Relaxed point defects in CaSi2B2O8 (Pnma)

Each is one defect in a periodic cell, named by the atoms that it adds and removes. Nearby atoms may have rearranged, and its site needn't be the most stable one. Unless it was free, the lattice is the bulk crystal's, which may come from another functional.

One interstitial Ar atom (ArB16Ca8O64Si16), loosely relaxed in r2SCAN:
105
Lattice="-8.0381 -7.7341 0 8.0381 -7.7341 0 0 -7.7341 8.7725" pbc="T T T"
O -1.47 -13.534 0.533
O 2.524 -11.587 0.564
O 2.494 -7.782 0.585
O -5.515 -7.75 0.564
O -1.468 -5.8 0.557
Ca 0.922 -5.801 0.622
O 2.494 -3.821 0.584
Ca 0.93 -13.535 0.658
B -2.061 -12.218 0.685
B -2.073 -7.114 0.658
B 5.978 -7.117 0.685
B -2.073 -4.487 0.659
O -0.971 -11.281 1.125
O 7.069 -8.054 1.125
O -1.022 -8.045 1.147
O -1.022 -3.556 1.148
O -3.896 -9.68 1.482
O 4.143 -9.655 1.481
O -3.171 -12.214 1.647
O 4.85 -12.213 1.606
O -3.189 -7.122 1.605
O 4.868 -7.122 1.646
Si -4.425 -11.19 1.692
Si 3.618 -11.17 1.683
Si -4.419 -8.165 1.682
Si 3.615 -8.146 1.692
Si -0.351 -16.058 2.606
Si -0.351 -11.012 2.606
O 0.847 -14.958 2.715
O 0.847 -12.112 2.714
O -7.678 -9.767 2.699
O 0.359 -9.569 2.7
Si -0.412 -8.148 2.651
O 0.78 -7.064 2.725
O 0.781 -4.538 2.724
Si -0.411 -3.454 2.652
O -5.014 -11.428 3.2
O 3.051 -11.284 3.209
O -4.985 -8.05 3.209
O 3.026 -7.908 3.201
Ar -1.126 -13.535 3.591
O -1.534 -16.069 3.688
B 1.957 -14.869 3.656
Ca -3.619 -13.534 3.717
O 2.53 -13.534 3.704
Ca 4.938 -13.535 3.684
B -6.206 -12.21 3.711
B 1.957 -12.2 3.656
O -1.535 -11.001 3.688
B 1.833 -7.126 3.71
O 6.504 -11.463 3.791
O -1.534 -7.872 3.791
O 2.289 -5.801 4.052
O -6.586 -11.468 4.927
O 1.452 -7.868 4.927
O 1.561 -15.416 4.976
O 1.56 -11.653 4.976
B -1.925 -16.228 5.064
B -1.925 -10.842 5.064
Ca -4.973 -9.655 5.052
Ca 3.069 -9.682 5.054
B 6.078 -11.033 5.155
O -2.621 -9.582 5.25
B -1.959 -8.303 5.156
O -2.622 -17.488 5.25
O -2.937 -15.165 5.459
O -2.937 -11.903 5.461
O 5.059 -15.029 5.572
O 5.059 -12.042 5.57
O -0.037 -5.801 5.743
O -0.777 -16.101 5.984
O -0.067 -13.535 5.995
O -0.777 -10.969 5.984
Si 0.438 -19.762 6.07
O -0.836 -18.784 6.088
Si 0.448 -15.059 6.101
Si 0.447 -12.012 6.101
O -0.835 -8.287 6.089
Si 0.439 -7.309 6.07
Si -3.534 -15.05 6.983
Si -3.535 -12.022 6.984
O -4.797 -16.056 7.07
O 3.214 -16.077 7.103
Si 4.438 -15.021 7.082
Si 4.438 -12.049 7.08
O -4.797 -11.014 7.069
O 3.213 -10.994 7.102
O -4.058 -13.536 7.19
O 3.872 -13.535 7.392
O 1.077 -19.708 7.56
O 1.019 -15.196 7.613
O -6.96 -15.095 7.559
O 1.018 -11.875 7.613
B 2.127 -18.75 8.029
B -5.912 -16.054 8.029
Ca -0.926 -17.399 8.077
O 1.511 -17.44 8.117
B 2.1 -16.117 8.057
O -2.453 -15.448 8.124
O -2.454 -11.621 8.124
B 2.1 -10.953 8.056
Ca -0.925 -9.671 8.078
O 1.511 -9.63 8.116
O -2.503 -19.336 8.184
O 5.536 -15.468 8.184

One interstitial Ar atom (ArB16Ca8O64Si16, charge +2), loosely relaxed in r2SCAN:
105
Lattice="-8.0381 -7.7341 0 8.0381 -7.7341 0 0 -7.7341 8.7725" pbc="T T T"
Ar 0.258 -2.452 0.353
O 2.614 -3.923 0.525
O 2.484 -11.587 0.58
O -5.551 -7.751 0.599
O 2.455 -7.799 0.592
O -1.426 -13.524 0.724
Ca 0.929 -13.507 0.701
B -2.033 -7.123 0.721
Ca 0.978 -5.926 0.677
O -1.44 -5.773 0.673
B -2.17 -4.558 0.723
B -2.02 -12.208 0.76
B 5.943 -7.067 0.756
O -0.976 -11.243 1.197
O 6.94 -8.073 1.2
O -0.968 -8.044 1.187
O -3.896 -9.664 1.395
O 4.15 -9.669 1.406
O -1.275 -3.442 1.381
O -3.177 -7.13 1.625
O 4.787 -7.088 1.647
O 4.78 -12.26 1.66
O -3.134 -12.188 1.702
Si -4.379 -11.178 1.687
Si 3.569 -11.158 1.693
Si -4.411 -8.163 1.694
Si 3.586 -8.165 1.695
Si -0.472 -15.883 2.703
O 0.806 -14.892 2.727
Si -0.391 -11.147 2.714
Si -0.416 -8.183 2.713
O 0.815 -4.432 2.651
O 0.813 -12.221 2.757
O 0.778 -7.101 2.808
Si -0.441 -3.446 2.841
O 0.046 -17.395 3.04
O 0.193 -9.658 2.951
O -5.05 -11.252 3.165
O 3.002 -11.265 3.201
O -5.018 -8.064 3.194
O 2.985 -8.068 3.198
B -6.093 -12.21 3.632
B 1.935 -14.863 3.665
Ca -3.075 -13.551 3.718
Ca 4.92 -13.579 3.734
B 1.943 -12.223 3.677
B 1.941 -7.108 3.692
O 2.546 -5.785 3.731
O -1.578 -15.476 3.801
O 2.542 -13.544 3.751
O -1.524 -11.498 3.821
O -1.607 -7.869 3.773
O 6.522 -11.695 3.883
O -6.536 -11.618 4.922
O 1.558 -15.457 4.968
O 1.556 -11.617 4.966
Ca -4.996 -9.668 5.036
Ca 3.107 -9.655 5.001
O 5.509 -9.712 4.984
O 1.586 -7.692 5.009
B -1.936 -16.114 5.085
B -1.913 -11.024 5.138
B 6.117 -11.021 5.14
B -1.953 -8.348 5.104
O -2.558 -9.693 5.21
O -3.006 -15.181 5.563
O 5.024 -15.126 5.572
O -2.959 -11.999 5.583
O 5.101 -11.998 5.581
O -0.106 -13.556 5.817
O -0.106 -5.81 5.839
O -0.808 -16.102 6.007
O -0.808 -8.317 6.018
Si 0.436 -19.776 6.074
O -0.795 -18.727 6.065
Si 0.427 -15.063 6.06
Si 0.468 -12.07 6.067
O -0.785 -11.038 6.098
Si 0.447 -7.303 6.088
O -4.791 -16.074 7.135
O 3.231 -16.1 7.141
Si -3.533 -15.05 7.077
Si 4.374 -14.963 7.056
Si -3.629 -12.11 7.055
Si 4.537 -12.069 7.079
O -4.802 -11.008 7.111
O 3.336 -10.984 7.057
O -4.176 -13.589 7.329
O 3.798 -13.49 7.292
O 1.191 -12.034 7.531
O 1.064 -19.701 7.57
O -7.001 -15.173 7.605
O 1.02 -15.181 7.573
Ca -1.836 -9.585 7.686
B 2.091 -18.744 8.045
B 2.287 -11.186 7.972
O 1.744 -9.721 8.021
Ca -0.895 -17.401 8.111
O 1.487 -17.434 8.122
B 2.077 -16.119 8.053
B -5.871 -15.947 8.054
O -2.427 -19.419 8.208
O -2.407 -15.409 8.173
O 5.511 -15.258 8.17
O -2.523 -11.721 8.199

One interstitial Ar atom (ArB16Ca8O64Si16, charge -2), loosely relaxed in r2SCAN:
105
Lattice="-8.0381 -7.7341 0 8.0381 -7.7341 0 0 -7.7341 8.7725" pbc="T T T"
O 2.52 -11.709 0.554
O -5.568 -7.749 0.623
O 2.519 -7.63 0.555
O 2.473 -3.854 0.621
Ca 0.971 -13.594 0.718
B -2.144 -12.297 0.695
B -2.147 -7.043 0.697
Ca 0.969 -5.747 0.714
B 5.937 -7.138 0.794
B -2.101 -4.47 0.795
O -1.464 -13.591 0.899
O -1.465 -5.751 0.909
O -1.053 -11.287 1.083
O -1.054 -8.056 1.081
O 6.959 -8.155 1.202
O -1.076 -3.452 1.199
O 4.033 -9.67 1.368
O -3.287 -12.09 1.536
O -3.29 -7.248 1.539
O 4.799 -12.17 1.719
Si 3.54 -11.175 1.701
Si 3.54 -8.164 1.701
O 4.799 -7.167 1.718
Si -4.449 -10.814 1.772
Si -4.451 -8.525 1.776
O -3.32 -9.669 2.493
Si -0.521 -11.164 2.621
Si -0.523 -8.177 2.619
Si -0.45 -15.911 2.708
O 0.772 -14.861 2.738
O 0.746 -12.178 2.717
O 0.744 -7.162 2.715
O 0.777 -4.477 2.735
Si -0.448 -3.43 2.706
O 0.045 -9.67 2.86
O 0.099 -17.404 3.002
O -5.023 -11.404 3.25
O 2.899 -11.204 3.186
O 2.899 -8.135 3.185
O -5.031 -7.943 3.253
Ca 4.835 -13.705 3.59
Ca -3.206 -13.367 3.592
B 1.913 -14.825 3.667
B -6.122 -12.25 3.665
B 1.856 -12.17 3.667
B 1.854 -7.172 3.666
O -1.565 -15.483 3.792
O 2.461 -13.474 3.764
O -1.547 -11.578 3.807
O 6.475 -11.593 3.79
O -1.548 -7.762 3.806
O 2.458 -5.867 3.767
Ca -4.829 -9.672 4.853
O 1.498 -15.431 4.975
O -6.535 -11.64 4.972
O 1.483 -11.593 4.98
O 5.442 -9.672 4.959
O 1.481 -7.752 4.979
B -2.008 -16.071 5.067
B -1.935 -10.987 5.115
B 6.032 -11.006 5.065
O -2.514 -9.67 5.117
Ca 3.059 -9.669 5.113
B -1.936 -8.353 5.113
O -3.08 -15.128 5.502
O 4.963 -11.951 5.502
O 5.036 -15.154 5.573
O -2.999 -11.922 5.574
O -0.12 -13.543 5.873
O -0.114 -5.796 5.87
O -0.876 -18.732 6.017
O -0.88 -16.078 6.022
Si 0.386 -19.745 6.068
Si 0.381 -15.063 6.072
Si 0.416 -12.038 6.112
O -0.823 -11.011 6.066
O -0.827 -8.327 6.065
Si 0.416 -7.303 6.111
Si -3.661 -14.904 7.011
Si 4.381 -12.171 7.012
O 3.209 -16.131 7.124
O -4.854 -15.999 7.127
Si 4.405 -15.052 7.064
O 3.669 -13.617 7.133
O -4.376 -13.457 7.123
Si -3.632 -12.026 7.065
O 3.188 -11.074 7.126
O -4.824 -10.941 7.125
O 0.967 -19.52 7.579
O 0.965 -15.284 7.582
O -7.056 -15.132 7.627
O 0.989 -11.942 7.624
O -2.419 -19.893 8.035
O -2.425 -14.909 8.037
B 2.141 -18.726 8.089
Ca -0.519 -17.413 8.066
B -5.952 -16.057 8.137
B 2.138 -16.079 8.089
B 2.089 -11.017 8.134
Ca -0.884 -9.668 8.101
O 1.491 -9.67 8.12
O 5.519 -15.329 8.208
O -2.518 -11.754 8.208
Ar -3.002 -17.401 8.355
O 1.66 -17.404 8.402

One interstitial Ar atom (ArB16Ca8O64Si16, charge -1, atomic moments summing to 0.4 μB), loosely relaxed in r2SCAN:
105
Lattice="-8.0381 -7.7341 0 8.0381 -7.7341 0 0 -7.7341 8.7725" pbc="T T T"
O -1.454 -13.534 0.516
O 2.51 -11.556 0.571
O 2.462 -7.874 0.563
O -5.528 -7.78 0.571
O -1.464 -5.8 0.612
O 2.462 -3.726 0.563
Ca 0.932 -13.535 0.676
B -2.038 -12.207 0.669
B -2.061 -7.111 0.672
B 6 -7.128 0.669
Ca 1.156 -5.801 0.699
B -2.061 -4.49 0.672
O -0.931 -11.277 1.1
O 7.108 -8.057 1.101
O -1.027 -8.06 1.164
O -1.027 -3.541 1.164
O -3.916 -9.719 1.523
O 4.122 -9.615 1.522
O -3.118 -12.176 1.635
O 4.838 -12.19 1.601
O 4.92 -7.159 1.635
O -3.2 -7.144 1.599
Si -4.454 -11.261 1.701
Si 3.614 -11.132 1.684
Si -4.424 -8.203 1.684
Si 3.584 -8.074 1.702
Si -0.348 -16.055 2.601
Si -0.349 -11.016 2.601
O 0.837 -14.944 2.727
O 0.836 -12.127 2.726
O -7.668 -9.763 2.695
O 0.368 -9.574 2.698
Si -0.401 -8.148 2.661
Si -0.401 -3.454 2.66
O 0.784 -7.065 2.76
O 0.784 -4.537 2.761
O -5.015 -11.415 3.246
O 3.04 -11.28 3.207
O -4.996 -8.055 3.208
O 3.023 -7.92 3.246
Ca -3.695 -13.533 3.536
Ar -1.203 -13.538 3.627
O -1.536 -16.09 3.673
B 1.957 -14.868 3.658
O 2.536 -13.534 3.697
Ca 4.937 -13.535 3.66
B 1.957 -12.201 3.658
O -1.536 -10.985 3.673
B -6.205 -12.22 3.752
O 6.509 -11.461 3.798
O -1.53 -7.874 3.799
B 1.833 -7.116 3.751
O -5.797 -13.535 4.193
O -6.613 -11.443 4.946
O 1.425 -7.892 4.946
O 1.566 -15.409 4.978
O 1.566 -11.66 4.978
Ca -4.974 -9.668 5.047
Ca 3.065 -9.667 5.047
B -1.932 -16.228 5.051
B -1.932 -10.843 5.051
O -2.622 -17.493 5.248
B 6.074 -11.037 5.159
O -2.621 -9.578 5.247
B -1.963 -8.299 5.159
O -2.936 -15.174 5.449
O -2.936 -11.896 5.45
O 5.056 -15.019 5.565
O 5.056 -12.052 5.565
O -0.074 -5.801 5.753
O -0.777 -16.103 5.967
O -0.065 -13.535 5.989
O -0.777 -10.966 5.967
Si 0.425 -19.767 6.082
O -0.849 -18.787 6.106
Si 0.443 -15.059 6.096
Si 0.443 -12.011 6.096
O -0.848 -8.283 6.106
Si 0.425 -7.303 6.082
Si -3.514 -15.044 6.972
Si -3.515 -12.026 6.973
O 3.217 -16.085 7.089
O -4.787 -16.038 7.075
Si 4.437 -15.025 7.077
Si 4.436 -12.046 7.077
O -4.787 -11.032 7.074
O 3.217 -10.985 7.088
O -4.039 -13.535 7.2
O 3.869 -13.535 7.391
O 1.089 -19.75 7.56
O 1.018 -15.212 7.599
O -6.948 -15.054 7.561
O 1.018 -11.858 7.599
B 2.123 -18.769 8.015
O 1.486 -17.47 8.04
B 2.086 -16.15 8.029
B -5.914 -16.035 8.015
B 2.086 -10.92 8.028
O 1.486 -9.6 8.039
Ca -0.928 -17.373 8.068
O -2.431 -15.432 8.118
O -2.432 -11.636 8.119
Ca -0.928 -9.696 8.068
O -2.493 -19.334 8.167
O 5.546 -15.47 8.168

One interstitial Ar atom (ArB16Ca8O64Si16, charge +1, atomic moments summing to 0.9 μB), loosely relaxed in r2SCAN:
105
Lattice="-8.0381 -7.7341 0 8.0381 -7.7341 0 0 -7.7341 8.7725" pbc="T T T"
O -1.469 -13.534 0.534
Ca 0.947 -13.535 0.647
O 2.524 -11.592 0.564
O 2.497 -7.778 0.586
O -5.515 -7.744 0.565
O -1.465 -5.801 0.555
Ca 0.92 -5.8 0.602
O 2.498 -3.824 0.585
B -2.064 -12.215 0.684
B -2.069 -7.114 0.656
B 5.975 -7.12 0.684
B -2.069 -4.487 0.657
O -0.973 -11.277 1.128
O 7.066 -8.058 1.128
O -1.019 -8.046 1.149
O -1.019 -3.555 1.149
O -3.893 -9.678 1.485
O 4.145 -9.657 1.485
O -3.168 -12.214 1.648
O -3.184 -7.121 1.602
O 4.871 -7.121 1.647
O -3.184 -4.48 1.603
Si -4.422 -11.188 1.691
Si 3.622 -11.174 1.68
Si -4.416 -8.161 1.68
Si 3.617 -8.147 1.691
Si -0.342 -16.046 2.598
Si -0.342 -11.023 2.597
O 0.85 -14.958 2.714
O 0.85 -12.112 2.714
Si -0.417 -8.126 2.651
O 0.792 -7.064 2.717
O 0.792 -4.538 2.717
Si -0.417 -3.476 2.651
O 0.312 -17.504 2.757
O 0.312 -9.566 2.758
O -5.008 -11.429 3.201
O 3.053 -11.283 3.207
O -4.984 -8.052 3.207
O 3.03 -7.907 3.201
Ar -1.137 -13.537 3.605
O -1.553 -16.003 3.687
B 1.965 -14.869 3.658
Ca -3.604 -13.535 3.71
O 2.529 -13.534 3.7
Ca 4.919 -13.535 3.67
B -6.2 -12.211 3.715
B 1.964 -12.2 3.658
O -1.555 -11.069 3.687
B 1.838 -7.125 3.714
O 6.505 -11.512 3.79
O -1.533 -7.822 3.79
O 2.29 -5.801 4.059
O -6.592 -11.472 4.926
O 1.447 -7.864 4.926
O 1.563 -15.413 4.977
O 1.562 -11.656 4.977
Ca -4.991 -9.656 5.047
Ca 3.05 -9.68 5.047
B -1.921 -16.197 5.079
B 6.091 -11.055 5.14
B -1.922 -10.873 5.079
B -1.946 -8.28 5.14
O -2.592 -17.487 5.157
O -2.592 -9.583 5.155
O -2.944 -15.173 5.471
O -2.945 -11.898 5.471
O 5.05 -15.045 5.573
O 5.05 -12.025 5.572
O -0.043 -5.801 5.752
O -0.775 -16.1 5.977
O -0.068 -13.535 5.997
O -0.776 -10.97 5.978
Si 0.434 -19.761 6.074
O -0.841 -18.778 6.082
Si 0.452 -15.056 6.102
Si 0.452 -12.014 6.102
O -0.84 -8.293 6.082
Si 0.435 -7.309 6.074
Si -3.54 -15.049 6.998
Si -3.54 -12.021 6.998
O -4.801 -16.058 7.074
O 3.214 -16.084 7.108
Si 4.433 -15.024 7.086
Si 4.433 -12.047 7.086
O -4.801 -11.013 7.073
O 3.213 -10.987 7.107
O -4.064 -13.535 7.196
O 3.87 -13.535 7.384
O 1.07 -19.702 7.562
O 1.017 -15.206 7.612
O -6.967 -15.102 7.562
O 1.016 -11.864 7.612
B 2.124 -18.751 8.034
B -5.914 -16.053 8.034
Ca -0.908 -17.392 8.084
O 1.512 -17.442 8.135
B 2.1 -16.119 8.064
O -2.449 -15.451 8.124
O -2.449 -11.619 8.124
B 2.1 -10.95 8.063
Ca -0.908 -9.678 8.084
O 1.512 -9.628 8.134
O -2.499 -19.339 8.184
O 5.54 -15.465 8.183
